Relaxed structures: Fm-3m KCl(100) on I41/a HfGeO4(001)

5 cells of KCl(100) on 4 of HfGeO4(001), with [031] along [100]; the film is strained by −1.8% and −1.8% in the plane and +0.6% along its normal. The learned potential PET-MAD placed the film on the substrate, for up to three pairs of terminations. DFT then relaxed up to 6 Å on each side of the interface, with the rest of the substrate held and the rest of the film rigid, and the same atoms of each slab alone.

The interface (30 Cl, 28 Ge, 28 Hf, 30 K and 112 O atoms), relaxed in r2SCAN+rVV10:
228
Lattice="9.6912 0 0 0 9.6912 0 0 0 50.4" pbc="T T F"
O 1.048 1.24 7.192
O 5.894 1.24 7.192
O 3.796 3.604 7.192
O 8.641 3.604 7.192
O 1.048 6.085 7.192
O 5.894 6.085 7.192
O 3.796 8.45 7.192
O 8.641 8.45 7.192
Ge 0 4.843 7.911
Ge 4.846 4.843 7.911
Ge 0 9.689 7.911
Ge 4.846 9.689 7.911
Hf 2.422 2.421 8.168
Hf 7.268 2.421 8.168
Hf 2.422 7.267 8.168
Hf 7.268 7.267 8.168
O 3.603 0.878 8.861
O 8.449 0.878 8.861
O 1.244 3.966 8.861
O 6.09 3.966 8.861
O 3.603 5.724 8.861
O 8.449 5.724 8.861
O 1.244 8.812 8.861
O 6.09 8.812 8.861
O 1.32 1.579 9.883
O 6.166 1.579 9.883
O 3.525 3.266 9.884
O 8.37 3.266 9.884
O 1.32 6.425 9.883
O 6.166 6.425 9.883
O 3.525 8.111 9.884
O 8.37 8.111 9.884
Ge 0 2.422 10.7
Ge 4.846 2.422 10.7
Hf 2.423 4.844 10.695
Hf 7.269 4.844 10.695
Ge 0 7.268 10.7
Ge 4.846 7.268 10.7
Hf 2.423 9.69 10.695
Hf 7.269 9.69 10.695
O 4.005 1.115 11.55
O 8.85 1.115 11.55
O 0.842 3.731 11.55
O 5.688 3.731 11.55
O 4.005 5.961 11.55
O 8.85 5.961 11.55
O 0.842 8.576 11.55
O 5.688 8.576 11.55
O 1.584 1.122 12.464
O 6.43 1.122 12.464
O 3.261 3.724 12.464
O 8.107 3.724 12.464
O 1.584 5.968 12.464
O 6.43 5.968 12.464
O 3.261 8.569 12.464
O 8.107 8.569 12.464
Hf 0 0 13.328
Hf 4.846 0 13.328
Ge 2.423 2.423 13.328
Ge 7.268 2.423 13.328
Hf 0 4.846 13.328
Hf 4.846 4.846 13.328
Ge 2.423 7.268 13.328
Ge 7.268 7.268 13.328
O 3.724 1.584 14.191
O 8.569 1.584 14.191
O 1.122 3.261 14.191
O 5.968 3.261 14.191
O 3.724 6.43 14.191
O 8.569 6.43 14.191
O 1.122 8.107 14.191
O 5.968 8.107 14.191
O 1.122 0.839 15.078
O 5.968 0.839 15.078
O 3.724 4.007 15.078
O 8.569 4.007 15.078
O 1.122 5.684 15.078
O 5.968 5.684 15.078
O 3.724 8.853 15.078
O 8.569 8.853 15.078
Ge 2.423 0 15.941
Ge 7.268 0 15.941
Hf 0 2.423 15.941
Hf 4.846 2.423 15.941
Ge 2.423 4.846 15.941
Ge 7.268 4.846 15.941
Hf 0 7.268 15.941
Hf 4.846 7.268 15.941
O 3.261 1.301 16.804
O 8.107 1.301 16.804
O 1.584 3.545 16.804
O 6.43 3.545 16.804
O 3.261 6.147 16.804
O 8.107 6.147 16.804
O 1.584 8.39 16.804
O 6.43 8.39 16.804
O 0.839 1.301 17.691
O 5.684 1.301 17.691
O 4.007 3.545 17.691
O 8.853 3.545 17.691
O 0.839 6.147 17.691
O 5.684 6.147 17.691
O 4.007 8.39 17.691
O 8.853 8.39 17.691
Ge 0 0 18.554
Ge 4.846 0 18.554
Hf 2.423 2.423 18.554
Hf 7.268 2.423 18.554
Ge 0 4.846 18.554
Ge 4.846 4.846 18.554
Hf 2.423 7.268 18.554
Hf 7.268 7.268 18.554
O 3.55 0.838 19.413
O 8.383 0.836 19.399
O 1.31 4.011 19.4
O 6.139 4.009 19.418
O 3.557 5.685 19.426
O 8.381 5.68 19.398
O 1.312 8.859 19.398
O 6.143 8.857 19.416
O 1.307 1.581 20.309
O 6.152 1.595 20.339
O 8.384 3.269 20.323
O 1.303 6.422 20.313
O 6.151 6.432 20.348
O 3.543 8.106 20.336
O 8.389 8.11 20.32
O 3.542 3.264 20.355
Hf 2.443 0.016 21.172
Ge 0.006 2.425 21.159
Ge 4.862 2.448 21.211
Hf 7.246 4.835 21.185
Hf 2.453 4.866 21.197
Ge 4.843 7.266 21.205
Ge 9.689 7.258 21.17
Hf 7.25 9.683 21.181
O 4.02 1.121 22.02
O 8.85 1.097 21.962
O 0.857 3.747 21.969
O 5.681 3.77 22.042
O 8.826 5.936 21.974
O 0.858 8.588 21.965
O 5.677 8.586 22.027
O 4.014 5.968 22.061
O 6.415 1.121 22.994
O 1.551 1.203 22.976
O 8.144 3.643 23.012
O 1.503 6.065 22.95
O 8.17 8.464 22.999
O 3.295 8.559 23.007
O 3.311 3.744 23.081
O 6.39 6.025 23.074
Hf 9.689 4.84 23.663
Hf 0.006 9.686 23.656
Hf 4.833 0.019 23.752
Ge 7.292 2.366 23.945
Ge 2.409 2.46 23.933
Hf 4.883 4.897 23.884
Ge 2.371 7.312 23.902
Ge 7.291 7.258 24.003
O 1.113 3.452 24.64
O 8.553 1.336 24.65
O 3.64 1.438 24.693
O 6.001 3.29 24.68
O 8.555 6.201 24.692
O 3.525 6.287 24.717
O 1.17 8.36 24.668
O 6.101 8.377 24.722
Cl 5.762 5.602 26.398
K 4.833 2.648 27.248
K 2.868 6.609 27.421
K 6.792 8.617 27.448
Cl 3.903 9.426 27.386
K 0.956 0.854 27.506
K 8.737 4.743 27.466
Cl 7.712 1.869 27.679
Cl 2.015 3.732 27.675
Cl 9.637 7.643 27.686
Cl 4.857 2.804 30.569
Cl 8.694 4.736 30.616
Cl 2.955 6.669 30.604
Cl 6.766 8.551 30.607
K 3.885 9.591 30.571
Cl 0.985 0.852 30.651
K 7.754 1.795 30.682
K 1.938 3.764 30.681
K 5.811 5.669 30.698
K 0.024 7.637 30.689
K 0.977 0.849 33.771
Cl 7.761 1.818 33.771
K 4.854 2.787 33.771
Cl 1.946 3.756 33.771
K 8.73 4.725 33.771
Cl 5.823 5.694 33.771
K 2.915 6.664 33.771
Cl 0.008 7.633 33.771
K 6.792 8.602 33.771
Cl 3.885 9.571 33.771
Cl 0.977 0.849 36.911
K 7.761 1.818 36.911
Cl 4.854 2.787 36.911
K 1.946 3.756 36.911
Cl 8.73 4.725 36.911
K 5.823 5.694 36.911
Cl 2.915 6.664 36.911
K 0.008 7.633 36.911
Cl 6.792 8.602 36.911
K 3.885 9.571 36.911
K 0.987 0.852 40.045
Cl 7.768 1.82 40.047
K 4.864 2.79 40.045
Cl 1.953 3.758 40.047
K 8.74 4.729 40.045
Cl 5.83 5.696 40.047
K 2.925 6.667 40.045
Cl 0.015 7.635 40.047
K 6.802 8.605 40.045
Cl 3.892 9.573 40.047
Cl 0.98 0.848 43.179
K 7.764 1.817 43.153
Cl 4.856 2.786 43.179
K 1.95 3.756 43.153
Cl 8.732 4.725 43.179
K 5.826 5.694 43.153
Cl 2.918 6.663 43.179
K 0.011 7.632 43.153
Cl 6.794 8.601 43.179
K 3.888 9.57 43.153

The strained slab of Fm-3m KCl(100) alone (30 Cl and 30 K atoms), relaxed in r2SCAN+rVV10:
60
Lattice="9.6912 0 0 0 9.6912 0 0 0 28.8" pbc="T T F"
K 1.001 0.88 6.601
Cl 7.785 1.846 6.562
K 4.878 2.82 6.583
Cl 1.967 3.788 6.562
K 8.754 4.756 6.602
Cl 5.845 5.726 6.572
K 2.939 6.697 6.594
Cl 0.032 7.661 6.566
K 6.816 8.632 6.595
Cl 3.908 9.606 6.569
Cl 1 0.88 9.703
K 7.785 1.846 9.7
Cl 4.877 2.817 9.694
K 1.973 3.787 9.698
Cl 8.754 4.755 9.703
K 5.848 5.723 9.691
Cl 2.939 6.695 9.698
K 0.034 7.663 9.7
Cl 6.816 8.632 9.7
K 3.911 9.603 9.694
K 0.998 0.882 12.83
Cl 7.782 1.851 12.83
K 4.875 2.82 12.83
Cl 1.967 3.789 12.83
K 8.751 4.758 12.83
Cl 5.844 5.727 12.83
K 2.936 6.697 12.83
Cl 0.029 7.666 12.83
K 6.813 8.635 12.83
Cl 3.906 9.604 12.83
Cl 0.998 0.882 15.969
K 7.782 1.851 15.969
Cl 4.875 2.82 15.969
K 1.967 3.789 15.969
Cl 8.751 4.758 15.969
K 5.844 5.727 15.969
Cl 2.936 6.697 15.969
K 0.029 7.666 15.969
Cl 6.813 8.635 15.969
K 3.906 9.604 15.969
K 1.008 0.885 19.104
Cl 7.789 1.853 19.106
K 4.885 2.823 19.104
Cl 1.974 3.791 19.106
K 8.761 4.761 19.104
Cl 5.851 5.729 19.106
K 2.946 6.7 19.104
Cl 0.036 7.668 19.106
K 6.823 8.638 19.104
Cl 3.913 9.606 19.106
Cl 1.001 0.881 22.238
K 7.786 1.85 22.211
Cl 4.877 2.819 22.238
K 1.971 3.789 22.211
Cl 8.754 4.758 22.238
K 5.847 5.727 22.211
Cl 2.939 6.696 22.238
K 0.033 7.665 22.211
Cl 6.815 8.634 22.238
K 3.909 9.603 22.211
